Relaxed point defects in ZnCdO2 (Pna21)

Each is one defect in a periodic cell, named by the atoms that it adds and removes. Nearby atoms may have rearranged, and its site needn't be the most stable one. Unless it was free, the lattice is the bulk crystal's, which may come from another functional.

One Zn vacancy (Cd16O32Zn15, charge -2), relaxed in r2SCAN:
63
Lattice="-5.8966 -6.8893 5.4524 5.8966 -6.8893 5.4524 -5.8966 6.8893 5.4524" pbc="T T T"
O 0.583 -2.52 2.228
O -2.378 -1.01 2.213
Zn -0.454 -0.903 2.719
O -3.285 -2.693 4.665
O -0.402 -0.754 4.702
O -3.297 -5.9 4.914
O -0.544 -4.406 4.922
O -3.553 1.007 4.904
O 2.328 -5.891 4.955
Cd -5.338 -2.653 5.441
Cd 0.516 -2.574 5.433
Cd -2.449 -0.823 5.418
Zn -2.462 2.568 5.436
Zn 0.424 -6.027 5.454
Zn -2.459 -4.289 5.456
Zn 3.355 -4.272 5.451
Zn -5.443 0.874 5.457
Cd -5.356 4.353 5.455
O 0.338 -6.162 7.423
O 3.257 -4.179 7.423
O -2.541 -4.127 7.428
O -5.533 0.729 7.42
O -2.576 2.693 7.399
O 0.579 -9.394 7.639
O -5.557 -6.192 7.578
O 0.608 -2.472 7.629
O -2.381 -0.95 7.617
O -2.335 -7.899 7.671
O -5.289 -2.447 7.67
Cd -3.5 -6.032 7.994
Cd -6.417 -4.324 8.012
Cd 2.418 -6.056 8.137
Zn -0.452 -0.863 8.143
Zn -3.396 -9.48 8.174
Zn 2.479 -9.499 8.151
Zn -0.439 -7.802 8.187
Cd -0.502 -4.278 8.206
Zn -3.386 -2.541 8.208
Zn -6.371 -0.88 8.176
Cd -3.482 0.862 8.196
Cd -6.483 2.565 8.161
O -0.393 -0.864 10.035
O -3.352 -9.538 10.131
O -0.32 -7.633 10.145
O -9.192 -2.721 10.138
O -6.228 -0.764 10.136
O -3.288 -2.658 10.165
O -3.513 -5.89 10.285
O -6.492 -4.421 10.303
O -0.724 -11.141 10.36
O -0.583 -4.424 10.416
Cd -2.401 -7.702 10.849
Zn -5.42 -6.007 10.779
Zn -2.506 -4.308 10.875
Cd -5.356 -2.634 10.872
Cd -8.315 -0.864 10.895
Cd -2.307 -0.762 10.896
O -5.54 -6.165 12.752
O -2.628 -4.229 12.844
O -2.364 -7.86 13.074
Zn -3.4 -9.439 13.633
Cd -3.574 -6.064 13.712
Cd -6.408 -4.382 13.694

One Zn vacancy (Cd16O32Zn15, charge -1, atomic moments summing to 0.9 μB), relaxed in r2SCAN:
63
Lattice="-5.8966 -6.8893 5.4524 5.8966 -6.8893 5.4524 -5.8966 6.8893 5.4524" pbc="T T T"
O 0.585 -2.509 2.229
O -2.373 -1.011 2.213
Zn -0.458 -0.902 2.732
O -3.288 -2.697 4.67
O -0.393 -0.759 4.709
O -3.31 -5.9 4.919
O 2.332 -5.891 4.95
O -0.546 -4.405 4.928
O -3.552 1.002 4.91
Cd -5.339 -2.644 5.438
Cd 0.521 -2.579 5.447
Cd -2.445 -0.827 5.425
Zn -2.466 2.568 5.437
Zn 0.426 -6.029 5.452
Zn -2.461 -4.291 5.456
Zn 3.346 -4.278 5.451
Zn -5.444 0.873 5.455
Cd -5.346 4.335 5.466
O 0.346 -6.166 7.42
O 3.259 -4.178 7.417
O -2.544 -4.133 7.424
O -5.535 0.73 7.416
O -2.576 2.697 7.401
O 0.582 -9.39 7.644
O -5.577 -6.195 7.557
O -2.364 -0.955 7.636
O -2.338 -7.894 7.673
O -5.289 -2.452 7.662
O 0.601 -2.461 7.655
Cd -3.516 -6.036 7.982
Cd -6.42 -4.323 8.03
Cd 2.422 -6.056 8.144
Zn -0.442 -0.851 8.137
Zn -3.394 -9.476 8.173
Zn 2.484 -9.496 8.155
Zn -0.44 -7.797 8.184
Cd -0.505 -4.293 8.195
Zn -3.388 -2.547 8.198
Zn -6.369 -0.881 8.171
Cd -3.485 0.863 8.186
Cd -6.476 2.569 8.163
O -0.403 -0.858 10.038
O -3.342 -9.549 10.133
O -0.326 -7.634 10.145
O -9.195 -2.716 10.14
O -6.221 -0.764 10.13
O -3.282 -2.661 10.156
O -0.732 -11.147 10.348
O -3.519 -5.884 10.275
O -6.491 -4.422 10.311
O -0.581 -4.416 10.411
Cd -2.411 -7.693 10.849
Zn -5.42 -6.006 10.785
Zn -2.507 -4.312 10.872
Cd -5.357 -2.632 10.874
Cd -8.302 -0.863 10.895
Cd -2.349 -0.776 10.905
O -5.536 -6.166 12.76
O -2.622 -4.222 12.838
O -2.363 -7.862 13.071
Zn -3.393 -9.441 13.634
Cd -3.55 -6.056 13.706
Cd -6.405 -4.368 13.666

One interstitial O atom (Cd16O33Zn16, charge -2), loosely relaxed in r2SCAN:
65
Lattice="-5.8966 -6.8893 5.4524 5.8966 -6.8893 5.4524 -5.8966 6.8893 5.4524" pbc="T T T"
O 0.565 -2.492 2.084
Zn -0.546 -0.922 2.587
O -3.397 -2.674 4.545
O -0.354 -0.707 4.511
O -0.619 -4.496 4.834
O -3.516 -5.798 4.887
O -3.518 0.947 4.882
O 2.307 -5.827 5.091
Cd -5.307 4.259 5.282
Zn -5.415 -6.019 5.378
Cd -5.367 -2.619 5.403
Zn -5.447 0.87 5.373
Zn 0.404 -6.003 5.494
Zn 3.405 -4.271 5.498
Cd 0.439 -2.58 5.529
Cd -2.41 -0.851 5.482
Zn -2.469 2.533 5.453
Zn -2.459 -4.114 5.562
O -1.495 -2.431 6.614
O -5.603 -6.195 7.321
O -5.609 0.794 7.335
O -2.598 2.725 7.41
O 3.472 -7.889 7.458
O 0.303 -6.124 7.461
O -2.849 -4.422 7.517
O 3.448 -4.19 7.464
O 0.511 -9.377 7.607
O -2.374 -7.926 7.642
O -5.258 -2.428 7.612
O -8.188 -0.956 7.69
O 0.808 -2.528 7.857
Cd -0.677 -4.199 8.044
Zn 2.443 -9.452 8.066
Cd 2.423 -6.043 8.065
Zn -3.281 -2.558 8.082
Zn -0.56 -1.042 8.067
Cd -6.534 2.642 8.123
Zn -3.467 -9.472 8.166
Zn -0.484 -7.769 8.165
Cd -6.27 -4.302 8.157
Zn -6.279 -0.843 8.165
O -2.545 -0.722 8.236
Cd -3.625 -6.241 8.261
Cd -3.673 1.063 8.297
O -3.399 -9.604 10.146
O -0.393 -7.647 10.128
O -3.326 -2.79 10.096
O -0.268 -0.753 10.079
O -6.234 -0.741 10.133
O -9.059 -2.674 10.227
O -0.623 -11.316 10.34
O -0.597 -4.443 10.3
O -6.468 -4.452 10.376
O -3.543 -5.995 10.461
Cd -2.409 -0.833 10.636
Zn -2.495 -4.366 10.837
Cd -5.349 -2.606 10.844
Cd -2.417 -7.81 10.939
Zn -5.473 -6.082 10.876
Cd -8.309 -0.717 10.885
O -5.599 -6.253 12.827
O -2.673 -4.212 12.796
Cd -3.541 -6.068 13.597
Cd -6.433 -4.37 13.574
Zn -3.232 -9.478 13.714

O in place of one Zn atom (Cd16O33Zn15, charge +2), loosely relaxed in r2SCAN:
64
Lattice="-5.8966 -6.8893 5.4524 5.8966 -6.8893 5.4524 -5.8966 6.8893 5.4524" pbc="T T T"
O 0.618 -2.448 2.178
Zn -0.517 -0.947 2.622
O -0.301 -0.666 4.532
O -3.225 -2.687 4.636
O -3.282 -5.9 4.929
O 2.334 -5.937 4.901
O -0.509 -4.37 4.902
O -3.54 0.959 4.958
Cd 0.59 -2.521 5.343
Zn 0.426 -6.017 5.435
Zn -2.409 -4.279 5.425
Cd -5.227 -2.524 5.444
Cd -2.33 -0.825 5.392
Zn -5.458 0.861 5.441
Cd -5.354 4.245 5.414
Zn 3.239 -4.368 5.538
Zn -2.499 2.544 5.477
O -5.683 -5.777 5.719
O -5.693 -5.943 7.165
O 0.333 -6.173 7.395
O -2.579 -4.133 7.378
O -5.557 0.757 7.397
O 3.249 -4.211 7.459
O -2.542 2.682 7.453
O -2.381 -7.872 7.646
O 3.509 -7.878 7.609
O -5.281 -2.408 7.63
O 0.595 -2.448 7.557
O -8.257 -0.995 7.64
O -2.34 -0.979 7.599
O 0.557 -9.406 7.757
Cd -3.455 -6.008 8.013
Zn 2.5 -9.497 8.132
Cd -0.509 -4.274 8.124
Zn -0.447 -0.886 8.133
Cd -3.503 0.822 8.129
Cd -6.457 2.606 8.131
Zn -3.375 -9.477 8.17
Zn -0.484 -7.767 8.179
Cd 2.368 -6.08 8.203
Cd -6.527 -4.077 8.242
Zn -3.387 -2.55 8.182
Zn -6.366 -0.834 8.179
O -0.453 -0.942 10.025
O -3.2 -9.63 10.127
O -0.353 -7.661 10.135
O -9.192 -2.758 10.119
O -3.35 -2.738 10.123
O -6.24 -0.753 10.137
O -3.542 -5.914 10.23
O -0.603 -4.462 10.333
O -6.485 -4.411 10.404
O -0.507 -11.491 10.779
Zn -2.503 -4.346 10.846
Cd -2.427 -0.868 10.843
Cd -2.418 -7.702 10.88
Zn -5.397 -5.986 10.853
Cd -8.314 -0.915 10.869
Cd -5.36 -2.579 10.963
O -5.509 -6.188 12.815
O -2.619 -4.221 12.812
Zn -3.439 -9.444 13.62
Cd -6.397 -4.376 13.609
Cd -3.49 -6.061 13.687
